Relaxed structures from a DFT study of these cases:
- MoCl5 adsorbed on a full inhibitor layer of butanethiol (bound by BuSH → C4H9S* + H*; 5.1 per nm²) on bare C54-TiSi2(001)
- the reaction [C4H9S]* + MoCl5 → Cl* + [C4H9S]MoCl4 at a full inhibitor layer of butanethiol (bound by BuSH → C4H9S* + H*; 5.1 per nm²) on bare C54-TiSi2(001)
- MoCl5 adsorbed on a full inhibitor layer of butanethiol (bound by BuSH → C4H9S* + H*; 5.1 per nm²), less one molecule per cell, on bare C54-TiSi2(001)
- the reaction MoCl5 → MoCl4* + Cl* at a full inhibitor layer of butanethiol (bound by BuSH → C4H9S* + H*; 5.1 per nm²), less one molecule per cell, on bare C54-TiSi2(001)
- the reaction [C4H9S]* + MoCl5 → Cl* + [C4H9S]MoCl4 at a full inhibitor layer of butanethiol (bound by BuSH → C4H9S* + H*; 5.1 per nm²), less one molecule per cell, on bare C54-TiSi2(001)

They can include metastable forms and reference structures, such as a clean host or a free molecule. Learned potentials proposed many of the starting structures, and made any amorphous part.

A slab (C28H70S7Si64Ti32), relaxed in r2SCAN+rVV10 with the first 48 atoms held:
201
Lattice="12.5473 0 0 -1.763 12.492 0 0 0 27.5" pbc="T T F"
Si 4.962 0.254 6
Ti 2.242 0.781 6
Si 12.07 1.307 6
Si 9.447 1.816 6
Ti 6.727 2.342 6
Si 4.008 2.869 6
Si 1.384 3.377 6
Ti 11.212 3.904 6
Si 8.493 4.43 6
Si 5.869 4.939 6
Ti 3.15 5.465 6
Si 0.43 5.992 6
Si 10.354 6.5 6
Ti 7.634 7.027 6
Si 4.915 7.553 6
Si 2.292 8.062 6
Ti -0.428 8.588 6
Si 9.4 9.115 6
Si 6.776 9.623 6
Ti 4.057 10.15 6
Si 1.338 10.676 6
Si -1.286 11.184 6
Ti 8.542 11.711 6
Si 5.822 12.238 6
Ti 0 0 8.127
Si 9.828 0.527 8.127
Si 7.204 1.035 8.127
Ti 4.485 1.562 8.127
Si 1.765 2.088 8.127
Si 11.689 2.596 8.127
Ti 8.97 3.123 8.127
Si 6.25 3.65 8.127
Si 3.627 4.158 8.127
Ti 0.907 4.684 8.127
Si 10.735 5.211 8.127
Si 8.112 5.719 8.127
Ti 5.392 6.246 8.127
Si 2.673 6.773 8.127
Si 0.049 7.281 8.127
Ti 9.877 7.808 8.127
Si 7.158 8.334 8.127
Si 4.534 8.842 8.127
Ti 1.815 9.369 8.127
Si -0.905 9.896 8.127
Si 9.019 10.404 8.127
Ti 6.299 10.931 8.127
Si 3.58 11.457 8.127
Si 0.956 11.965 8.127
Si 0.01 3.628 10.247
Si 9.918 4.156 10.247
Si 5.329 9.855 10.223
Si 3.561 0.525 10.275
Si 0.926 1.041 10.271
Ti 10.782 1.55 10.268
Si 8.047 2.104 10.253
Si 5.43 2.589 10.299
Ti 2.691 3.162 10.314
Ti 7.21 4.657 10.261
Si 4.487 5.192 10.309
Si 1.825 5.728 10.298
Ti 11.662 6.246 10.3
Si 8.922 6.786 10.264
Si 6.298 7.246 10.274
Ti 3.602 7.81 10.25
Si 0.873 8.298 10.262
Si 10.754 8.85 10.266
Si 2.748 10.421 10.301
Ti 0.009 10.95 10.325
Si 9.881 11.423 10.258
Si 7.243 11.976 10.258
Ti 6.287 0.007 10.386
Ti 8.056 9.396 10.384
Si 5.558 11.132 12.217
Si 11.358 0.146 12.302
Si 3.149 1.713 12.294
Si 10.248 2.938 12.307
Si -0.414 4.765 12.297
Si 6.792 5.947 12.301
Si 3.845 6.475 12.345
Si 2.75 8.986 12.297
Si 0.352 9.452 12.31
Ti 8.563 0.852 12.392
Si 7.729 3.355 12.434
Ti 9.442 5.453 12.445
Si 10.956 7.533 12.412
Ti 5.74 8.528 12.42
Ti 0.429 2.312 12.483
Ti 4.941 3.797 12.486
Si 2.202 4.5 12.549
Ti 1.198 6.987 12.535
Si 8.375 7.971 12.471
Ti 10.292 10.054 12.456
Ti 2.316 11.688 12.477
Si -0.373 12.357 12.512
Si 7.867 10.904 12.6
Si 5.909 1.244 12.727
H 5.974 5.197 13.451
H 4.787 7.204 13.454
H 10.535 6.464 13.619
H 7.243 8.379 13.642
H 5.083 0.243 13.689
H 7.193 0.886 13.718
H 5.542 2.455 13.699
S 4.036 9.963 13.836
S 0.691 11.546 14.442
S 3.38 3.841 14.461
S 8.541 4.252 14.465
S 8.843 10.17 14.573
S -0.175 2.157 14.764
H 10.486 0.066 14.907
S 0.746 6.983 14.871
H -0.481 9.065 14.922
H 2.505 1.361 15.099
H 11.565 4.4 15.072
H 3.116 6.149 15.122
H 7.2 6.207 15.061
H 4.767 5.572 15.398
H 0.72 4.255 15.487
C 3.712 5.317 15.504
H 11.119 7.704 15.52
H 2.86 8.682 15.519
C 9.049 11.716 15.527
C 2.858 0.443 15.573
H 3.948 0.492 15.636
C -0.253 3.774 15.599
C 7.594 5.348 15.608
C -0.444 8.182 15.565
C 3.471 9.587 15.577
H 10.113 11.863 15.718
H 2.831 10.434 15.834
H 6.755 4.761 15.993
H 5.424 10.215 16.228
H 9.403 6.262 16.304
H 5.142 8.493 16.374
C 4.667 9.472 16.501
H 7.197 11.434 16.565
C 8.502 5.809 16.734
H 1.143 0.219 16.838
C 8.242 11.654 16.811
C 2.232 0.271 16.943
H -1.193 10.456 16.896
H 9.692 1.277 16.955
H 2.335 4.621 16.994
C 3.352 5.025 16.95
C -0.134 8.597 16.992
H 0.846 9.088 17.031
H 10.911 3.213 17.143
C 11.918 3.635 17.063
H 7.627 7.739 17.071
H 8.836 4.942 17.317
H 11.293 5.674 17.319
H 2.263 2.364 17.378
H 4.013 4.247 17.351
H 2.721 7.012 17.409
H 10.355 9.1 17.357
H 8.596 10.823 17.434
H 0.795 11.817 17.394
C -1.205 9.551 17.51
C 10.076 0.47 17.589
H 0.045 2.921 17.552
C 7.815 6.823 17.644
H -0.07 7.715 17.638
H 0.425 5.4 17.701
H 4.425 6.72 17.72
H 11.124 0.717 17.791
C -0.575 4.966 17.804
C 3.427 6.277 17.811
C 2.587 1.436 17.858
H 6.833 6.437 17.941
H 3.677 1.509 17.952
C 4.26 9.694 17.958
H 3.916 10.729 18.067
H 3.403 9.059 18.204
H 9.656 7.431 18.616
H 8.234 0.208 18.707
H 6.287 10.006 18.662
C 9.293 0.411 18.893
C 8.639 7.137 18.886
H 5.686 8.367 18.905
C 5.402 9.421 18.926
C -1.021 9.914 18.975
H 0.864 1.245 19.16
C 1.953 1.308 19.236
H -0.035 10.353 19.15
C 11.614 4.821 19.276
C 3.117 6.004 19.276
H 10.779 10.639 19.307
H 9.36 1.352 19.443
H 10.611 4.401 19.394
H 2.111 5.593 19.392
H 8.716 6.262 19.535
H 8.2 7.95 19.467
H 7.909 12.108 19.542
H -1.105 9.03 19.612
H 2.297 0.405 19.746
H 3.818 5.278 19.696
H -0.236 4.147 19.782
H 11.636 5.781 19.797
H 2.194 2.164 19.87
H 3.176 6.914 19.876
H 5.126 9.673 19.951

A slab (C28H70S7Si64Ti32), relaxed in r2SCAN+rVV10 with the first 48 atoms held:
201
Lattice="12.5473 0 0 -1.763 12.492 0 0 0 27.5" pbc="T T F"
Si 4.962 0.254 6
Ti 2.242 0.781 6
Si 12.07 1.307 6
Si 9.447 1.816 6
Ti 6.727 2.342 6
Si 4.008 2.869 6
Si 1.384 3.377 6
Ti 11.212 3.904 6
Si 8.493 4.43 6
Si 5.869 4.939 6
Ti 3.15 5.465 6
Si 0.43 5.992 6
Si 10.354 6.5 6
Ti 7.634 7.027 6
Si 4.915 7.553 6
Si 2.292 8.062 6
Ti -0.428 8.588 6
Si 9.4 9.115 6
Si 6.776 9.623 6
Ti 4.057 10.15 6
Si 1.338 10.676 6
Si -1.286 11.184 6
Ti 8.542 11.711 6
Si 5.822 12.238 6
Ti 0 0 8.127
Si 9.828 0.527 8.127
Si 7.204 1.035 8.127
Ti 4.485 1.562 8.127
Si 1.765 2.088 8.127
Si 11.689 2.596 8.127
Ti 8.97 3.123 8.127
Si 6.25 3.65 8.127
Si 3.627 4.158 8.127
Ti 0.907 4.684 8.127
Si 10.735 5.211 8.127
Si 8.112 5.719 8.127
Ti 5.392 6.246 8.127
Si 2.673 6.773 8.127
Si 0.049 7.281 8.127
Ti 9.877 7.808 8.127
Si 7.158 8.334 8.127
Si 4.534 8.842 8.127
Ti 1.815 9.369 8.127
Si -0.905 9.896 8.127
Si 9.019 10.404 8.127
Ti 6.299 10.931 8.127
Si 3.58 11.457 8.127
Si 0.956 11.965 8.127
Si 8.062 2.083 10.249
Si -0.007 3.643 10.239
Si 6.302 7.263 10.243
Ti 3.585 7.801 10.247
Si 0.875 8.304 10.248
Ti 8.091 9.341 10.248
Si 3.576 0.506 10.252
Si 0.934 1.045 10.257
Ti 10.777 1.556 10.297
Si 5.438 2.58 10.288
Ti 2.692 3.163 10.302
Si 9.906 4.159 10.27
Ti 7.211 4.674 10.251
Si 4.489 5.188 10.311
Si 1.819 5.733 10.276
Ti 11.661 6.251 10.311
Si 8.928 6.768 10.277
Si 10.753 8.873 10.27
Si 5.331 9.928 10.285
Si 2.772 10.408 10.329
Ti 0.003 10.937 10.348
Si 9.845 11.42 10.268
Si 7.203 11.987 10.289
Ti 6.276 0.014 10.376
Si 3.153 1.701 12.248
Si 7.184 10.604 12.195
Si 11.472 0.206 12.32
Si 7.685 3.286 12.3
Si -0.399 4.774 12.299
Si 6.769 5.97 12.326
Si 2.736 8.986 12.331
Si 0.271 9.374 12.323
Ti 0.455 2.328 12.447
Si 10.239 2.957 12.356
Si 3.879 6.498 12.36
Si 10.942 7.578 12.426
Si 8.366 8.068 12.439
Ti 5.732 8.499 12.368
Ti 8.546 0.861 12.453
Ti 4.973 3.767 12.478
Si 2.244 4.533 12.508
Ti 9.431 5.458 12.512
Ti 1.221 6.952 12.494
Ti 10.154 10.096 12.464
Ti 2.313 11.725 12.471
Si -0.349 12.38 12.513
Si 5.883 1.157 12.758
H 5.989 5.164 13.479
H 4.723 7.246 13.511
H 10.548 6.598 13.639
H 7.242 8.565 13.598
S 4.188 10.143 13.562
H 7.148 0.811 13.74
H 5.522 2.393 13.69
H 4.984 0.228 13.762
Si 8.25 11.77 13.905
S 3.277 3.685 14.373
S 0.642 11.544 14.403
S -0.26 1.958 14.673
S 8.686 4.762 14.677
S 0.768 6.718 14.806
S 9.327 10.141 14.904
H 3.872 5.908 15.076
H -0.432 8.774 15.097
H -0.042 4.302 15.255
H 7.212 6.558 15.299
H 3.069 1.178 15.35
H 8.896 7.063 15.414
H 1.276 8.977 15.433
C 3.886 10.004 15.368
H 2.887 10.41 15.516
H 5.84 4.433 15.593
C 3.752 4.962 15.604
C 8.205 6.246 15.644
H 3.302 7.95 15.583
C 0.424 8.321 15.611
C 2.575 0.292 15.751
C -0.373 3.407 15.784
H 4.603 10.72 15.782
H 5.019 8.234 15.861
H 10.451 12.041 15.904
H 1.557 0.576 16.017
H 11.119 3.54 16.036
C 4.018 8.649 16.028
C 10.242 11.023 16.24
C 5.027 4.542 16.321
H 2.908 5.061 16.292
H -1.357 10.49 16.344
H 4.516 2.468 16.43
H 1.515 3.033 16.743
H 2.62 12.179 16.769
H 10.544 8.11 16.94
C 1.539 12.179 16.944
C 0.466 3.176 17.032
H 5.317 5.357 16.994
H 11.317 6.541 16.954
H 6.945 2.637 17.062
C 4.869 3.251 17.11
C 8.172 5.942 17.131
C 0.136 8.189 17.096
H 1.242 11.129 17.055
H 7.555 5.056 17.296
C 11.349 7.535 17.414
H 8.491 11.534 17.371
H 0.152 2.244 17.518
H 0.668 5.253 17.526
H 9.176 5.68 17.479
H 6.708 7.481 17.461
C 3.737 8.799 17.525
H 0.153 9.194 17.542
C 9.434 10.996 17.524
H 0.942 7.63 17.583
H 2.774 9.306 17.649
C 6.143 2.773 17.791
H 2.992 6.786 17.834
H 9.167 9.962 17.766
H 4.075 3.392 17.853
C 7.617 7.107 17.946
H 8.326 7.941 17.924
C 0.357 4.328 18.024
H 4.488 9.465 17.968
H 3.343 1.439 18.204
C 3.002 0.404 18.258
H 5.98 1.818 18.296
H 11.852 4.469 18.299
H 4.687 6.994 18.266
C 3.71 7.478 18.28
H 1.918 0.448 18.401
H 12.186 0.162 18.469
H 6.492 3.486 18.542
C 10.195 11.607 18.695
H -1.387 11.097 18.802
C 11.119 7.442 18.915
H 2.253 4.011 19.029
H 10.186 6.934 19.157
C 1.192 4.101 19.277
H 3.43 7.627 19.325
H 2.972 12.131 19.317
H 6.536 5.944 19.422
C 7.304 6.721 19.386
H -0.616 6.892 19.397
H 11.083 8.438 19.367
C 1.888 12.192 19.441
H 1.512 11.169 19.54
H 0.896 3.18 19.786
H 8.186 6.325 19.894
H 8.461 12.04 19.921
H 1.088 4.924 19.987
H 6.941 7.574 19.963
C 9.416 11.515 19.999
H 9.2 10.473 20.25
H 3.452 0.221 20.379
H 9.971 11.952 20.83

A slab (C24ClH61S6Si64Ti32), relaxed in r2SCAN+rVV10 with the first 48 atoms held:
188
Lattice="12.5473 0 0 -1.763 12.492 0 0 0 27.5" pbc="T T F"
Si 4.962 0.254 6
Ti 2.242 0.781 6
Si 12.07 1.307 6
Si 9.447 1.816 6
Ti 6.727 2.342 6
Si 4.008 2.869 6
Si 1.384 3.377 6
Ti 11.212 3.904 6
Si 8.493 4.43 6
Si 5.869 4.939 6
Ti 3.15 5.465 6
Si 0.43 5.992 6
Si 10.354 6.5 6
Ti 7.634 7.027 6
Si 4.915 7.553 6
Si 2.292 8.062 6
Ti -0.428 8.588 6
Si 9.4 9.115 6
Si 6.776 9.623 6
Ti 4.057 10.15 6
Si 1.338 10.676 6
Si -1.286 11.184 6
Ti 8.542 11.711 6
Si 5.822 12.238 6
Ti 0 0 8.127
Si 9.828 0.527 8.127
Si 7.204 1.035 8.127
Ti 4.485 1.562 8.127
Si 1.765 2.088 8.127
Si 11.689 2.596 8.127
Ti 8.97 3.123 8.127
Si 6.25 3.65 8.127
Si 3.627 4.158 8.127
Ti 0.907 4.684 8.127
Si 10.735 5.211 8.127
Si 8.112 5.719 8.127
Ti 5.392 6.246 8.127
Si 2.673 6.773 8.127
Si 0.049 7.281 8.127
Ti 9.877 7.808 8.127
Si 7.158 8.334 8.127
Si 4.534 8.842 8.127
Ti 1.815 9.369 8.127
Si -0.905 9.896 8.127
Si 9.019 10.404 8.127
Ti 6.299 10.931 8.127
Si 3.58 11.457 8.127
Si 0.956 11.965 8.127
Si 0.003 3.622 10.245
Si 9.878 4.181 10.218
Ti 7.188 4.67 10.212
Ti 3.615 7.8 10.247
Si 5.339 9.857 10.221
Si 3.566 0.517 10.262
Si 0.924 1.034 10.278
Ti 10.776 1.544 10.311
Si 8.036 2.098 10.296
Si 5.443 2.577 10.305
Ti 2.682 3.154 10.317
Si 4.471 5.185 10.301
Si 1.836 5.722 10.293
Ti 11.657 6.239 10.312
Si 8.916 6.783 10.252
Si 6.318 7.227 10.308
Si 0.882 8.292 10.263
Si 10.757 8.845 10.259
Si 2.763 10.412 10.306
Ti 0.016 10.946 10.335
Si 9.869 11.427 10.253
Si 7.241 12.012 10.289
Ti 6.278 0.003 10.357
Ti 8.047 9.415 10.384
Si 5.661 11.167 12.186
Si 11.424 0.111 12.326
Si 3.097 1.699 12.28
Si 10.294 3.057 12.286
Si 7.752 3.412 12.331
Si -0.337 4.775 12.294
Si 3.886 6.479 12.349
Si 2.766 8.961 12.3
Si 0.369 9.434 12.32
Ti 9.47 5.486 12.385
Si 6.866 5.852 12.379
Si 10.984 7.545 12.414
Si 8.38 7.95 12.426
Ti 5.768 8.557 12.408
Ti 10.315 10.04 12.442
Ti 0.411 2.316 12.494
Ti 4.979 3.818 12.486
Ti 1.224 6.961 12.525
Ti 2.295 11.688 12.47
Si -0.389 12.323 12.542
Ti 8.59 0.904 12.629
Si 2.239 4.504 12.571
Si 5.808 1.234 12.66
Si 7.933 10.913 12.668
H 4.83 7.222 13.441
H 6.006 5.188 13.531
H 7.015 0.939 13.622
H 5.5 2.46 13.649
H 10.552 6.449 13.621
H 7.253 8.361 13.599
H 5.019 0.241 13.672
S 4.033 9.97 13.803
S 3.404 3.848 14.453
S 0.706 11.554 14.46
S 8.919 10.015 14.57
S -0.074 2.238 14.798
S 0.74 6.736 14.83
Cl 9.068 1.152 14.902
H 11.838 4.559 14.978
H 3.362 6.179 15.047
H 2.558 1.381 15.064
H 10.464 3.451 15.19
H -0.006 9.021 15.175
H 9.53 12.277 15.217
C 11.507 3.641 15.465
C 3.792 5.292 15.519
H 4.88 5.391 15.535
H 11.289 7.833 15.533
C 3.481 9.511 15.514
H 2.393 9.592 15.51
C 2.844 0.463 15.583
H 3.93 0.478 15.707
C -0.196 8.065 15.668
H 3.774 8.472 15.663
C 9.542 11.301 15.708
H 10.583 11.035 15.903
H 3.969 11.5 16.158
H 5.227 10.32 16.473
C 4.141 10.469 16.489
H 1.051 0.298 16.738
H 7.686 11.587 16.729
H 2.154 4.901 16.836
C 2.128 0.36 16.915
C 3.227 5.102 16.915
H 10.896 5.817 16.906
C 11.627 3.797 16.969
C 8.713 11.309 16.982
C 0.145 8.144 17.147
H 2.112 2.472 17.205
H 0.116 4.039 17.233
H 9.661 4.62 17.241
H 2.952 7.185 17.295
H 1.177 8.493 17.267
H 3.687 4.228 17.387
H -0.783 10.062 17.424
H 8.679 10.301 17.411
H 0.666 11.939 17.444
H 11.208 0.758 17.5
H 11.384 2.855 17.471
C 10.696 4.898 17.469
H 0.108 7.143 17.591
C 2.423 1.588 17.769
C 3.441 6.336 17.782
H 4.51 6.575 17.832
H 10.725 8.704 17.808
H 3.506 1.678 17.915
C -0.796 9.077 17.902
C 3.61 10.301 17.91
H 2.526 10.462 17.906
C 9.275 12.291 18.001
H 3.768 9.27 18.243
H 10.258 11.942 18.338
H 4.111 12.305 18.567
H 9.155 0.401 18.88
H 5.354 11.104 18.915
C 4.275 11.27 18.878
H 0.632 1.54 18.985
C 10.846 5.158 18.961
C 1.716 1.56 19.117
H 1.81 5.928 19.144
H -0.677 5.451 19.207
C 2.877 6.162 19.185
C 8.355 12.487 19.197
H 10.181 5.954 19.302
C -0.423 9.216 19.371
H 10.617 4.26 19.54
H 0.587 9.621 19.48
H 1.998 0.675 19.695
H 1.962 2.441 19.712
H 3.374 5.343 19.71
H 8.165 11.539 19.708
H 2.997 7.066 19.784
H 10.549 0.684 19.926
H -0.444 8.247 19.874
H -1.108 9.883 19.898
H 3.882 11.157 19.89

A slab (C28H70S7Si64Ti32), relaxed in r2SCAN+rVV10 with the first 48 atoms held:
201
Lattice="12.5473 0 0 -1.763 12.492 0 0 0 27.5" pbc="T T F"
Si 4.962 0.254 6
Ti 2.242 0.781 6
Si 12.07 1.307 6
Si 9.447 1.816 6
Ti 6.727 2.342 6
Si 4.008 2.869 6
Si 1.384 3.377 6
Ti 11.212 3.904 6
Si 8.493 4.43 6
Si 5.869 4.939 6
Ti 3.15 5.465 6
Si 0.43 5.992 6
Si 10.354 6.5 6
Ti 7.634 7.027 6
Si 4.915 7.553 6
Si 2.292 8.062 6
Ti -0.428 8.588 6
Si 9.4 9.115 6
Si 6.776 9.623 6
Ti 4.057 10.15 6
Si 1.338 10.676 6
Si -1.286 11.184 6
Ti 8.542 11.711 6
Si 5.822 12.238 6
Ti 0 0 8.127
Si 9.828 0.527 8.127
Si 7.204 1.035 8.127
Ti 4.485 1.562 8.127
Si 1.765 2.088 8.127
Si 11.689 2.596 8.127
Ti 8.97 3.123 8.127
Si 6.25 3.65 8.127
Si 3.627 4.158 8.127
Ti 0.907 4.684 8.127
Si 10.735 5.211 8.127
Si 8.112 5.719 8.127
Ti 5.392 6.246 8.127
Si 2.673 6.773 8.127
Si 0.049 7.281 8.127
Ti 9.877 7.808 8.127
Si 7.158 8.334 8.127
Si 4.534 8.842 8.127
Ti 1.815 9.369 8.127
Si -0.905 9.896 8.127
Si 9.019 10.404 8.127
Ti 6.299 10.931 8.127
Si 3.58 11.457 8.127
Si 0.956 11.965 8.127
Si 9.91 4.163 10.249
Ti 3.6 7.816 10.243
Si 5.337 9.857 10.225
Si 3.617 0.521 10.288
Si 0.928 1.036 10.282
Ti 10.781 1.551 10.273
Si 8.056 2.095 10.267
Si 5.426 2.581 10.282
Ti 2.7 3.173 10.311
Si 0.014 3.625 10.254
Ti 7.2 4.649 10.269
Si 4.477 5.213 10.306
Si 1.822 5.728 10.304
Ti 11.663 6.246 10.303
Si 8.927 6.781 10.266
Si 6.293 7.255 10.272
Si 0.871 8.302 10.268
Si 10.76 8.845 10.27
Si 2.761 10.408 10.297
Ti 0.022 10.952 10.331
Si 9.892 11.409 10.252
Si 7.249 11.955 10.254
Ti 6.299 0 10.352
Ti 8.064 9.382 10.374
Si 5.504 11.158 12.213
Si 11.328 0.116 12.293
Si 2.956 1.673 12.263
Si 10.217 2.945 12.304
Si -0.43 4.767 12.3
Si 6.813 5.971 12.281
Si 3.815 6.52 12.347
Si 2.747 8.986 12.3
Si 0.355 9.461 12.321
Ti 8.628 0.815 12.388
Ti 9.431 5.448 12.448
Si 10.956 7.524 12.416
Ti 5.746 8.552 12.421
Ti 0.404 2.313 12.503
Si 7.656 3.345 12.481
Ti 4.944 3.832 12.456
Ti 1.19 6.986 12.542
Si 8.381 7.976 12.475
Ti 10.283 10.047 12.457
Ti 2.314 11.662 12.466
Si 6.049 1.294 12.599
Si 2.212 4.486 12.563
Si 7.826 10.853 12.577
Si -0.458 12.271 12.556
H 4.301 2.203 13.052
H 5.929 5.246 13.398
H 4.778 7.22 13.448
H 5.123 0.406 13.57
H 10.535 6.446 13.626
H 7.25 8.376 13.646
H 7.255 0.807 13.688
S 4.021 9.993 13.847
S 3.532 3.933 14.524
S 8.517 4.205 14.464
S 0.719 11.569 14.46
S 8.829 10.174 14.568
H 10.501 0.077 14.834
S -0.158 2.153 14.786
S 0.724 7.008 14.878
H -0.514 9.079 14.898
H 7.131 6.131 15.045
H 2.535 1.403 15.066
H 11.618 4.408 15.088
H 3.116 6.229 15.134
H 4.796 5.764 15.437
C 2.903 0.495 15.55
H 0.775 4.243 15.491
C 3.758 5.44 15.531
H 11.09 7.726 15.519
H 2.905 8.665 15.538
C 9.024 11.738 15.49
H 3.994 0.548 15.586
C -0.204 3.778 15.613
C 7.55 5.289 15.602
C -0.474 8.207 15.556
C 3.455 9.609 15.592
H 10.083 11.873 15.715
H 2.757 10.415 15.828
H 6.731 4.689 16.007
H 9.347 6.265 16.241
H 5.343 10.39 16.258
H 5.203 8.651 16.399
C 4.648 9.588 16.526
H 7.127 11.551 16.463
C 8.472 5.789 16.701
C 8.169 11.736 16.744
H 9.736 1.375 16.813
H -1.16 10.537 16.817
H 1.219 0.29 16.859
C 2.311 0.349 16.938
H 2.405 4.687 17.016
C 3.4 5.143 16.979
H 7.536 7.69 17.047
C -0.166 8.652 16.975
H 0.825 9.122 17.009
C 11.975 3.652 17.08
H 10.97 3.225 17.166
H 2.34 2.451 17.327
H 8.848 4.939 17.281
H 11.321 5.682 17.329
H 10.331 9.226 17.281
H 4.095 4.402 17.391
H 2.659 7.094 17.423
H 8.468 10.907 17.399
H 0.889 11.907 17.4
C 10.03 0.567 17.492
C -1.219 9.648 17.451
H 0.108 2.947 17.572
C 7.784 6.791 17.623
H -0.13 7.787 17.646
H 0.466 5.442 17.675
H 4.378 6.901 17.734
H 11.077 0.76 17.751
C 2.683 1.536 17.819
C -0.524 4.991 17.805
C 3.406 6.404 17.83
H 3.774 1.621 17.882
H 6.832 6.37 17.971
C 4.224 9.774 17.982
H 3.826 10.788 18.104
H 3.402 9.093 18.221
H 8.113 0.436 18.497
H 9.632 7.517 18.492
C 9.166 0.598 18.744
H 6.225 10.197 18.702
C 8.653 7.158 18.819
H 5.734 8.515 18.89
C 5.381 9.547 18.946
C -1.064 10.04 18.913
H -0.072 10.456 19.106
H 0.997 1.378 19.172
C 2.088 1.437 19.216
H 10.747 10.792 19.206
H 9.242 1.559 19.258
C 11.703 4.854 19.286
C 3.113 6.124 19.297
H 10.713 4.414 19.434
H 2.134 5.65 19.415
H 8.196 7.941 19.427
H 8.822 6.289 19.459
H 7.701 12.31 19.45
H -1.191 9.174 19.568
H 2.443 0.542 19.733
H 3.86 5.45 19.724
H 2.351 2.303 19.827
H -0.121 4.2 19.783
H 11.718 5.819 19.797
H 3.112 7.041 19.89
H 5.09 9.747 19.978
